Relaxed structures from a DFT study of the reaction Si-H* + SiMe3Cl → Si-SiMe3* + HCl (ligand exchange on a hydrogen-ended surface) on Si(100)-(2×1), with one H on each dimer atom

They can include metastable forms and reference structures, such as a clean host or a free molecule. Learned potentials proposed many of the starting structures, and made any amorphous part.

A slab (C3ClH33Si57), relaxed in r2SCAN+rVV10 with the first 32 atoms held:
94
Lattice="10.8715 0 0 0 10.8715 0 0 0 27.5" pbc="T T F"
H 0.806 0.806 6.005
H 6.239 0.804 6
H 1.912 1.912 6.005
H 7.35 1.914 6
H 3.524 3.524 6.005
H 8.957 3.522 6
H 4.63 4.63 6.005
H 10.068 4.632 6
H 0.804 6.239 6
H 6.242 6.242 6.005
H 7.348 7.348 6.005
H 1.914 7.35 6
H 3.522 8.957 6
H 8.959 8.959 6.005
H 4.632 10.068 6
H 10.066 10.066 6.005
Si 0 0 6.928
Si 5.436 0 6.928
Si 2.718 2.718 6.928
Si 8.154 2.718 6.928
Si 0 5.436 6.928
Si 5.436 5.436 6.928
Si 2.718 8.154 6.928
Si 8.154 8.154 6.928
Si 4.077 1.359 8.287
Si 9.513 1.359 8.287
Si 1.359 4.077 8.287
Si 6.795 4.077 8.287
Si 4.077 6.795 8.287
Si 9.513 6.795 8.287
Si 1.359 9.513 8.287
Si 6.795 9.513 8.287
Si 8.13 0.023 9.644
Si 5.459 2.694 9.644
Si 10.848 2.741 9.642
Si 8.177 5.412 9.643
Si 2.695 5.459 9.644
Si 0.022 8.131 9.644
Si 5.413 8.178 9.642
Si 2.741 10.849 9.643
Si 1.358 1.359 10.915
Si 4.077 4.076 10.918
Si 6.795 6.796 10.915
Si 9.512 9.513 10.92
Si 6.794 1.358 11.086
Si 9.511 4.074 11.082
Si 1.359 6.795 11.084
Si 4.079 9.515 11.083
Si 0 0.002 12.234
Si 2.717 2.715 12.232
Si 5.436 5.439 12.23
Si 8.151 8.154 12.235
Si 5.437 -0.001 12.489
Si 8.155 2.716 12.488
Si 10.869 5.433 12.48
Si 2.72 8.157 12.481
Si 9.59 1.281 13.732
Si 3.997 1.432 13.727
Si 1.432 3.999 13.72
Si 6.719 4.157 13.722
Si 4.155 6.724 13.721
Si 9.435 6.867 13.721
Si 6.871 9.436 13.733
Si 1.287 9.591 13.722
Si 0.511 2.211 14.946
Si 4.916 3.236 14.923
Si 3.218 4.937 14.932
Si 7.644 5.946 14.944
Si 10.374 8.653 14.934
Si 8.673 10.351 14.942
Si 2.212 0.505 14.951
Si 5.94 7.648 14.95
H 2.584 0.126 16.345
H 0.139 2.597 16.34
H 5.278 2.873 16.32
H 2.846 5.307 16.331
H 8.024 5.566 16.338
H 5.559 8.016 16.345
H 10.751 8.274 16.329
H 8.314 10.701 16.344
H 7.626 2.778 16.909
H 8.799 1.746 17.733
Cl 5.674 0.245 17.788
C 7.988 2.46 17.889
H 8.405 3.338 18.391
H 4.932 3.484 18.513
Si 6.628 1.72 18.919
C 5.343 2.98 19.389
H 4.518 2.511 19.928
H 5.784 3.741 20.039
H 8.023 0.094 20.155
C 7.318 0.881 20.429
H 6.524 0.431 21.027
H 7.845 1.605 21.056

A slab (C3ClH33Si57), relaxed in r2SCAN+rVV10 with the first 32 atoms held:
94
Lattice="10.8715 0 0 0 10.8715 0 0 0 27.5" pbc="T T F"
H 0.806 0.806 6.005
H 6.239 0.804 6
H 1.912 1.912 6.005
H 7.35 1.914 6
H 3.524 3.524 6.005
H 8.957 3.522 6
H 4.63 4.63 6.005
H 10.068 4.632 6
H 0.804 6.239 6
H 6.242 6.242 6.005
H 7.348 7.348 6.005
H 1.914 7.35 6
H 3.522 8.957 6
H 8.959 8.959 6.005
H 4.632 10.068 6
H 10.066 10.066 6.005
Si 0 0 6.928
Si 5.436 0 6.928
Si 2.718 2.718 6.928
Si 8.154 2.718 6.928
Si 0 5.436 6.928
Si 5.436 5.436 6.928
Si 2.718 8.154 6.928
Si 8.154 8.154 6.928
Si 4.077 1.359 8.287
Si 9.513 1.359 8.287
Si 1.359 4.077 8.287
Si 6.795 4.077 8.287
Si 4.077 6.795 8.287
Si 9.513 6.795 8.287
Si 1.359 9.513 8.287
Si 6.795 9.513 8.287
Si 8.131 0.024 9.644
Si 5.461 2.695 9.643
Si 10.847 2.741 9.644
Si 8.177 5.41 9.642
Si 2.696 5.459 9.644
Si 0.023 8.132 9.643
Si 5.412 8.176 9.643
Si 2.739 10.849 9.643
Si 1.357 1.358 10.918
Si 4.081 4.077 10.917
Si 6.794 6.79 10.915
Si 9.514 9.516 10.918
Si 6.797 1.362 11.086
Si 9.51 4.075 11.085
Si 1.358 6.795 11.083
Si 4.075 9.513 11.082
Si 10.867 0.006 12.24
Si 2.721 2.717 12.226
Si 5.44 5.432 12.239
Si 8.155 8.149 12.224
Si 5.434 0.003 12.48
Si 8.152 2.72 12.495
Si 10.87 5.435 12.481
Si 2.717 8.155 12.484
Si 9.588 1.288 13.741
Si 4.001 1.437 13.723
Si 1.438 4 13.713
Si 6.718 4.152 13.743
Si 4.153 6.719 13.724
Si 9.433 6.868 13.72
Si 6.868 9.431 13.708
Si 1.283 9.59 13.726
Si 2.213 0.509 14.943
Si 0.517 2.218 14.944
Si 3.221 4.929 14.938
Si 5.943 7.65 14.938
Si 10.363 8.657 14.937
Si 8.655 10.353 14.928
Si 4.92 3.224 14.951
Si 7.647 5.95 14.951
H 2.59 0.133 16.339
H 0.172 2.621 16.336
H 5.273 2.843 16.349
H 2.836 5.309 16.331
H 8.028 5.598 16.349
H 5.568 8.039 16.331
H 10.732 8.282 16.336
H 8.25 10.7 16.319
Cl 8.202 2.699 17.508
H 10.286 0.08 17.682
H 7.219 10.489 18.419
H 0.299 1.344 18.54
C 10.362 0.617 18.63
Si 8.757 1.442 19.079
C 7.386 0.21 19.319
H 10.64 10.766 19.402
H 6.45 0.713 19.57
H 7.632 10.396 20.135
H 9.721 3.289 20.409
C 8.959 2.526 20.577
H 8.024 3.031 20.824
H 9.261 1.931 21.442

A slab (C3ClH33Si57), relaxed in r2SCAN+rVV10 with the first 32 atoms held:
94
Lattice="10.8715 0 0 0 10.8715 0 0 0 27.5" pbc="T T F"
H 0.806 0.806 6.006
H 6.239 0.804 6
H 1.912 1.912 6.006
H 7.35 1.914 6
H 3.524 3.524 6.006
H 8.957 3.522 6
H 4.63 4.63 6.006
H 10.068 4.632 6
H 0.804 6.239 6
H 6.242 6.242 6.006
H 7.348 7.348 6.006
H 1.914 7.35 6
H 3.522 8.957 6
H 8.959 8.959 6.006
H 4.632 10.068 6
H 10.066 10.066 6.006
Si 0 0 6.928
Si 5.436 0 6.928
Si 2.718 2.718 6.928
Si 8.154 2.718 6.928
Si 0 5.436 6.928
Si 5.436 5.436 6.928
Si 2.718 8.154 6.928
Si 8.154 8.154 6.928
Si 4.077 1.359 8.287
Si 9.513 1.359 8.287
Si 1.359 4.077 8.287
Si 6.795 4.077 8.287
Si 4.077 6.795 8.287
Si 9.513 6.795 8.287
Si 1.359 9.513 8.287
Si 6.795 9.513 8.287
Si 8.131 0.024 9.644
Si 5.461 2.695 9.642
Si 10.848 2.741 9.644
Si 8.178 5.41 9.642
Si 2.695 5.46 9.644
Si 0.024 8.133 9.644
Si 5.412 8.177 9.644
Si 2.739 10.848 9.643
Si 1.357 1.357 10.919
Si 4.08 4.077 10.915
Si 6.794 6.791 10.914
Si 9.515 9.516 10.919
Si 6.796 1.361 11.085
Si 9.512 4.076 11.085
Si 1.359 6.797 11.084
Si 4.074 9.513 11.083
Si 10.869 0.003 12.243
Si 2.723 2.717 12.225
Si 5.436 5.435 12.235
Si 8.155 8.148 12.223
Si 5.433 0.001 12.479
Si 8.154 2.718 12.491
Si 0 5.437 12.481
Si 2.715 8.157 12.488
Si 9.589 1.288 13.742
Si 3.998 1.434 13.723
Si 1.439 3.999 13.71
Si 6.718 4.154 13.732
Si 4.152 6.719 13.725
Si 9.437 6.874 13.723
Si 6.87 9.432 13.705
Si 1.28 9.592 13.735
Si 0.518 2.221 14.944
Si 4.924 3.224 14.942
Si 3.221 4.928 14.938
Si 7.646 5.949 14.943
Si 5.944 7.652 14.937
Si 8.651 10.354 14.933
Si 2.211 0.511 14.952
Si 10.36 8.66 14.951
H 2.597 0.138 16.345
H 0.174 2.641 16.33
H 5.292 2.844 16.339
H 2.837 5.301 16.333
H 8.023 5.584 16.341
H 5.571 8.039 16.331
H 10.729 8.276 16.345
H 8.223 10.706 16.314
H 8.13 2.25 16.821
H 9.157 3.432 17.639
C 8.359 2.703 17.788
H 7.469 3.243 18.122
Cl 10.486 0.364 18.339
H 7.184 10.563 18.431
Si 8.836 1.428 19.055
C 7.469 0.203 19.351
H 6.584 0.712 19.743
H 7.773 10.318 20.077
H 10.199 2.929 20.466
C 9.372 2.239 20.64
H 8.546 2.806 21.077
H 9.698 1.498 21.372

A slab (C3H32Si57), relaxed in r2SCAN+rVV10 with the first 32 atoms held:
92
Lattice="10.8715 0 0 0 10.8715 0 0 0 27.5" pbc="T T F"
H 0.806 0.806 6.005
H 6.239 0.804 6
H 1.912 1.912 6.005
H 7.35 1.914 6
H 3.524 3.524 6.005
H 8.957 3.522 6
H 4.63 4.63 6.005
H 10.068 4.632 6
H 0.804 6.239 6
H 6.242 6.242 6.005
H 7.348 7.348 6.005
H 1.914 7.35 6
H 3.522 8.957 6
H 8.959 8.959 6.005
H 4.632 10.068 6
H 10.066 10.066 6.005
Si 0 0 6.928
Si 5.436 0 6.928
Si 2.718 2.718 6.928
Si 8.154 2.718 6.928
Si 0 5.436 6.928
Si 5.436 5.436 6.928
Si 2.718 8.154 6.928
Si 8.154 8.154 6.928
Si 4.077 1.359 8.287
Si 9.513 1.359 8.287
Si 1.359 4.077 8.287
Si 6.795 4.077 8.287
Si 4.077 6.795 8.287
Si 9.513 6.795 8.287
Si 1.359 9.513 8.287
Si 6.795 9.513 8.287
Si 8.131 0.022 9.643
Si 5.463 2.691 9.641
Si 10.848 2.742 9.645
Si 8.177 5.412 9.643
Si 2.694 5.459 9.642
Si 0.021 8.133 9.643
Si 5.412 8.177 9.645
Si 2.741 10.849 9.643
Si 1.358 1.357 10.918
Si 4.08 4.073 10.908
Si 6.797 6.796 10.918
Si 9.511 9.514 10.921
Si 6.797 1.356 11.086
Si 9.51 4.078 11.087
Si 1.357 6.796 11.08
Si 4.076 9.515 11.087
Si 10.868 0.003 12.238
Si 2.723 2.717 12.224
Si 5.436 5.43 12.223
Si 8.151 8.158 12.238
Si 8.157 2.712 12.489
Si 10.868 5.444 12.483
Si 2.71 8.157 12.483
Si 5.442 10.868 12.49
Si 9.582 1.27 13.737
Si 4.004 1.436 13.722
Si 1.437 4.003 13.706
Si 6.718 4.15 13.721
Si 4.15 6.716 13.705
Si 9.437 6.882 13.731
Si 6.883 9.444 13.739
Si 1.271 9.588 13.731
Si 2.214 0.506 14.936
Si 0.52 2.212 14.923
Si 4.917 3.238 14.937
Si 3.217 4.937 14.929
Si 7.648 5.938 14.935
Si 5.941 7.632 14.923
Si 10.342 8.683 14.96
Si 8.631 10.395 15.016
H 2.588 0.138 16.335
H 0.205 2.614 16.325
H 5.279 2.878 16.34
H 2.838 5.316 16.323
H 8.016 5.565 16.334
H 5.539 7.944 16.325
H 10.745 8.279 16.341
H 5.503 0.326 16.515
H 7.871 2.652 16.493
Si 7.917 0.242 17.166
C 8.225 2.082 17.356
C 6.078 10.805 17.358
H 9.283 2.305 17.492
H 5.85 9.743 17.451
H 7.685 2.449 18.235
H 5.72 0.437 18.262
H 8.682 9.095 18.403
H 9.938 10.333 18.39
C 8.862 10.169 18.479
H 8.554 10.493 19.478

A slab (C3H32Si57), relaxed in r2SCAN+rVV10 with the first 32 atoms held:
92
Lattice="10.8715 0 0 0 10.8715 0 0 0 27.5" pbc="T T F"
H 0.806 0.806 6.005
H 6.239 0.804 6
H 1.912 1.912 6.005
H 7.35 1.914 6
H 3.524 3.524 6.005
H 8.957 3.522 6
H 4.63 4.63 6.005
H 10.068 4.632 6
H 0.804 6.239 6
H 6.242 6.242 6.005
H 7.348 7.348 6.005
H 1.914 7.35 6
H 3.522 8.957 6
H 8.959 8.959 6.005
H 4.632 10.068 6
H 10.066 10.066 6.005
Si 0 0 6.928
Si 5.436 0 6.928
Si 2.718 2.718 6.928
Si 8.154 2.718 6.928
Si 0 5.436 6.928
Si 5.436 5.436 6.928
Si 2.718 8.154 6.928
Si 8.154 8.154 6.928
Si 4.077 1.359 8.287
Si 9.513 1.359 8.287
Si 1.359 4.077 8.287
Si 6.795 4.077 8.287
Si 4.077 6.795 8.287
Si 9.513 6.795 8.287
Si 1.359 9.513 8.287
Si 6.795 9.513 8.287
Si 8.131 0.023 9.645
Si 5.463 2.691 9.643
Si 10.846 2.742 9.642
Si 8.175 5.414 9.645
Si 2.695 5.459 9.642
Si 0.02 8.133 9.643
Si 5.413 8.176 9.644
Si 2.744 10.848 9.642
Si 1.358 1.357 10.909
Si 4.081 4.076 10.91
Si 6.796 6.798 10.923
Si 9.51 9.513 10.923
Si 6.798 1.358 11.089
Si 9.505 4.072 11.085
Si 1.356 6.795 11.079
Si 4.083 9.516 11.085
Si 0.003 0.002 12.231
Si 2.717 2.718 12.217
Si 5.439 5.429 12.232
Si 8.146 8.164 12.245
Si 8.155 2.711 12.5
Si 10.861 5.438 12.475
Si 2.717 8.156 12.474
Si 5.446 10.869 12.493
Si 9.591 1.264 13.734
Si 3.997 1.436 13.711
Si 1.43 4.003 13.701
Si 6.712 4.147 13.74
Si 4.152 6.722 13.706
Si 9.43 6.871 13.723
Si 1.281 9.584 13.718
Si 6.886 9.451 13.759
Si 2.217 0.501 14.93
Si 0.525 2.208 14.923
Si 4.888 3.24 14.932
Si 3.202 4.947 14.921
Si 7.641 5.944 14.948
Si 5.933 7.644 14.939
Si 10.361 8.66 14.936
Si 8.667 10.377 15.018
H 2.596 0.133 16.328
H 0.205 2.6 16.328
H 5.195 2.871 16.344
H 2.823 5.32 16.317
H 8.018 5.576 16.346
H 5.52 7.982 16.332
H 10.772 8.249 16.313
H 7.267 2.393 16.546
H 8.966 2.608 16.966
Si 8.291 0.228 17.243
C 8.049 2.085 17.241
H 5.883 10.477 17.382
H 10.719 0.211 17.809
H 6.899 9.186 18.026
C 6.779 10.269 17.971
H 7.754 2.425 18.239
C 9.809 10.679 18.26
H 9.94 9.601 18.368
H 6.608 10.641 18.986
H 9.714 0.24 19.261

A slab (C3H32Si57), relaxed in r2SCAN+rVV10 with the first 32 atoms held:
92
Lattice="10.8715 0 0 0 10.8715 0 0 0 27.5" pbc="T T F"
H 0.806 0.806 6.005
H 6.239 0.804 6
H 1.912 1.912 6.005
H 7.35 1.914 6
H 3.524 3.524 6.005
H 8.957 3.522 6
H 4.63 4.63 6.005
H 10.068 4.632 6
H 0.804 6.239 6
H 6.242 6.242 6.005
H 7.348 7.348 6.005
H 1.914 7.35 6
H 3.522 8.957 6
H 8.959 8.959 6.005
H 4.632 10.068 6
H 10.066 10.066 6.005
Si 0 0 6.928
Si 5.436 0 6.928
Si 2.718 2.718 6.928
Si 8.154 2.718 6.928
Si 0 5.436 6.928
Si 5.436 5.436 6.928
Si 2.718 8.154 6.928
Si 8.154 8.154 6.928
Si 4.077 1.359 8.287
Si 9.513 1.359 8.287
Si 1.359 4.077 8.287
Si 6.795 4.077 8.287
Si 4.077 6.795 8.287
Si 9.513 6.795 8.287
Si 1.359 9.513 8.287
Si 6.795 9.513 8.287
Si 8.13 0.024 9.646
Si 5.462 2.691 9.643
Si 10.847 2.739 9.641
Si 8.176 5.413 9.645
Si 2.695 5.46 9.642
Si 0.019 8.134 9.643
Si 5.413 8.177 9.642
Si 2.745 10.848 9.643
Si 1.358 1.357 10.913
Si 4.08 4.075 10.91
Si 6.795 6.8 10.919
Si 9.509 9.514 10.925
Si 6.794 1.356 11.091
Si 9.506 4.067 11.082
Si 1.357 6.799 11.078
Si 4.087 9.518 11.086
Si 0.001 0.003 12.235
Si 2.719 2.717 12.222
Si 5.439 5.431 12.226
Si 8.142 8.165 12.245
Si 8.154 2.707 12.498
Si 10.863 5.434 12.466
Si 2.721 8.161 12.472
Si 5.445 10.87 12.505
Si 9.587 1.261 13.742
Si 3.993 1.439 13.725
Si 1.43 4.006 13.698
Si 6.714 4.15 13.731
Si 4.153 6.722 13.701
Si 9.429 6.862 13.708
Si 1.289 9.59 13.72
Si 6.889 9.449 13.771
Si 2.204 0.514 14.945
Si 0.507 2.226 14.926
Si 4.897 3.248 14.931
Si 3.204 4.949 14.918
Si 7.644 5.942 14.942
Si 5.932 7.638 14.939
Si 10.372 8.639 14.915
Si 8.686 10.358 15.025
H 2.584 0.143 16.342
H 0.144 2.647 16.313
H 5.224 2.906 16.344
H 2.824 5.326 16.313
H 8.027 5.569 16.338
H 5.513 7.969 16.332
H 10.772 8.209 16.289
H 8.207 2.435 17.054
H 6.646 1.641 17.27
Si 8.481 10.843 17.332
C 7.686 1.643 17.598
H 10.826 0.774 17.666
H 6.42 9.546 17.86
H 10.719 9.904 17.941
H 7.845 8.51 17.951
C 10.201 10.854 18.081
C 7.465 9.51 18.17
H 7.701 1.902 18.661
H 10.114 0.16 19.158
H 7.5 9.649 19.255

A slab (C3H32Si57), relaxed in r2SCAN+rVV10 with the first 32 atoms held:
92
Lattice="10.8715 0 0 0 10.8715 0 0 0 27.5" pbc="T T F"
H 0.806 0.806 6.006
H 6.239 0.804 6
H 1.912 1.912 6.006
H 7.35 1.914 6
H 3.524 3.524 6.006
H 8.957 3.522 6
H 4.63 4.63 6.006
H 10.068 4.632 6
H 0.804 6.239 6
H 6.242 6.242 6.006
H 7.348 7.348 6.006
H 1.914 7.35 6
H 3.522 8.957 6
H 8.959 8.959 6.006
H 4.632 10.068 6
H 10.066 10.066 6.006
Si 0 0 6.928
Si 5.436 0 6.928
Si 2.718 2.718 6.928
Si 8.154 2.718 6.928
Si 0 5.436 6.928
Si 5.436 5.436 6.928
Si 2.718 8.154 6.928
Si 8.154 8.154 6.928
Si 4.077 1.359 8.287
Si 9.513 1.359 8.287
Si 1.359 4.077 8.287
Si 6.795 4.077 8.287
Si 4.077 6.795 8.287
Si 9.513 6.795 8.287
Si 1.359 9.513 8.287
Si 6.795 9.513 8.287
Si 8.131 0.023 9.644
Si 5.463 2.691 9.641
Si 10.848 2.742 9.645
Si 8.177 5.413 9.644
Si 2.694 5.46 9.642
Si 0.021 8.133 9.643
Si 5.412 8.178 9.645
Si 2.742 10.849 9.643
Si 1.358 1.357 10.917
Si 4.08 4.074 10.908
Si 6.797 6.797 10.918
Si 9.511 9.514 10.921
Si 6.797 1.357 11.086
Si 9.51 4.078 11.087
Si 1.357 6.797 11.08
Si 4.076 9.515 11.087
Si 10.869 0.003 12.237
Si 2.723 2.717 12.223
Si 5.436 5.431 12.223
Si 8.151 8.158 12.239
Si 8.157 2.712 12.49
Si 10.867 5.444 12.483
Si 2.71 8.157 12.482
Si 5.442 10.869 12.49
Si 9.583 1.27 13.736
Si 4.004 1.437 13.72
Si 1.437 4.004 13.705
Si 6.717 4.15 13.722
Si 4.15 6.716 13.705
Si 9.437 6.883 13.731
Si 6.884 9.445 13.739
Si 1.272 9.588 13.73
Si 2.216 0.505 14.934
Si 0.522 2.212 14.923
Si 4.915 3.237 14.936
Si 3.216 4.937 14.928
Si 7.647 5.94 14.936
Si 5.94 7.634 14.923
Si 10.342 8.684 14.96
Si 8.632 10.396 15.016
H 2.589 0.139 16.334
H 0.209 2.61 16.325
H 5.272 2.875 16.34
H 2.838 5.316 16.323
H 8.014 5.567 16.335
H 5.537 7.948 16.324
H 10.746 8.281 16.341
H 7.82 2.655 16.429
H 5.506 0.275 16.529
Si 7.925 0.265 17.16
C 8.194 2.115 17.303
H 9.248 2.365 17.422
C 6.095 10.79 17.377
H 5.893 9.726 17.499
H 7.654 2.495 18.176
H 5.732 0.438 18.27
H 8.767 9.164 18.424
H 9.977 10.447 18.384
C 8.908 10.246 18.482
H 8.594 10.574 19.477

A slab (C3H32Si57), relaxed in r2SCAN+rVV10 with the first 32 atoms held:
92
Lattice="10.8715 0 0 0 10.8715 0 0 0 27.5" pbc="T T F"
H 0.806 0.806 6.005
H 6.239 0.804 6
H 1.912 1.912 6.005
H 7.35 1.914 6
H 3.524 3.524 6.005
H 8.957 3.522 6
H 4.63 4.63 6.005
H 10.068 4.632 6
H 0.804 6.239 6
H 6.242 6.242 6.005
H 7.348 7.348 6.005
H 1.914 7.35 6
H 3.522 8.957 6
H 8.959 8.959 6.005
H 4.632 10.068 6
H 10.066 10.066 6.005
Si 0 0 6.928
Si 5.436 0 6.928
Si 2.718 2.718 6.928
Si 8.154 2.718 6.928
Si 0 5.436 6.928
Si 5.436 5.436 6.928
Si 2.718 8.154 6.928
Si 8.154 8.154 6.928
Si 4.077 1.359 8.287
Si 9.513 1.359 8.287
Si 1.359 4.077 8.287
Si 6.795 4.077 8.287
Si 4.077 6.795 8.287
Si 9.513 6.795 8.287
Si 1.359 9.513 8.287
Si 6.795 9.513 8.287
Si 8.13 0.024 9.646
Si 5.462 2.691 9.643
Si 10.847 2.739 9.641
Si 8.175 5.413 9.645
Si 2.694 5.46 9.642
Si 0.019 8.135 9.643
Si 5.413 8.178 9.642
Si 2.744 10.848 9.644
Si 1.357 1.356 10.914
Si 4.08 4.075 10.91
Si 6.795 6.8 10.918
Si 9.509 9.515 10.925
Si 6.795 1.357 11.091
Si 9.506 4.067 11.082
Si 1.356 6.799 11.077
Si 4.087 9.518 11.086
Si 0 0.004 12.237
Si 2.719 2.717 12.221
Si 5.439 5.431 12.225
Si 8.142 8.164 12.244
Si 5.445 -0.001 12.505
Si 8.154 2.707 12.499
Si 10.863 5.435 12.465
Si 2.72 8.161 12.472
Si 9.586 1.262 13.745
Si 3.994 1.44 13.725
Si 1.43 4.007 13.697
Si 6.714 4.151 13.729
Si 4.152 6.722 13.7
Si 9.429 6.862 13.709
Si 1.289 9.591 13.721
Si 6.889 9.448 13.769
Si 2.204 0.516 14.946
Si 0.508 2.229 14.926
Si 4.898 3.249 14.932
Si 3.204 4.95 14.918
Si 7.643 5.943 14.942
Si 5.931 7.638 14.938
Si 10.372 8.64 14.916
Si 8.684 10.357 15.026
H 2.585 0.145 16.343
H 0.146 2.655 16.312
H 5.23 2.909 16.344
H 2.825 5.327 16.313
H 8.025 5.569 16.338
H 5.51 7.969 16.33
H 10.77 8.213 16.292
H 8.055 2.392 17.052
H 6.55 1.513 17.324
Si 8.469 10.817 17.336
H 10.797 0.813 17.64
C 7.598 1.576 17.618
H 7.922 8.451 17.922
H 6.464 9.445 17.887
H 10.727 9.949 17.962
C 10.19 0.02 18.079
C 7.517 9.435 18.17
H 7.633 1.844 18.678
H 10.102 0.225 19.15
H 7.576 9.555 19.256
